Relaxed crystal structures

AlTi2O5 (C2/m), relaxed in HSE06:
{"group": "C2/m", "cell": {"a": 9.607, "b": 3.678, "c": 9.883, "beta": 90.2}, "sites": [["Al", "4i", 0.1409, 0, 0.9442], ["Ti", "4i", 0.1863, 0, 0.2378], ["Ti", "4i", 0.1357, 0, 0.5581], ["O", "4i", 0.7586, 0, 0.2325], ["O", "4i", 0.0459, 0, 0.113], ["O", "4i", 0.0545, 0, 0.3719], ["O", "4i", 0.312, 0, 0.064], ["O", "4i", 0.3142, 0, 0.4201]]}

Ba2UO5 (C2/c), relaxed in HSE06:
{"group": "C2/c", "cell": {"a": 12.226, "b": 5.973, "c": 8.435, "beta": 109.77}, "sites": [["Ba", "8f", 0.1673, 0.4644, 0.3312], ["U", "4a", 0, 0, 0], ["O", "4e", 0, 0.1163, 0.25], ["O", "8f", 0.1255, 0.2201, 0.0301], ["O", "8f", 0.13, 0.2334, 0.594]]}
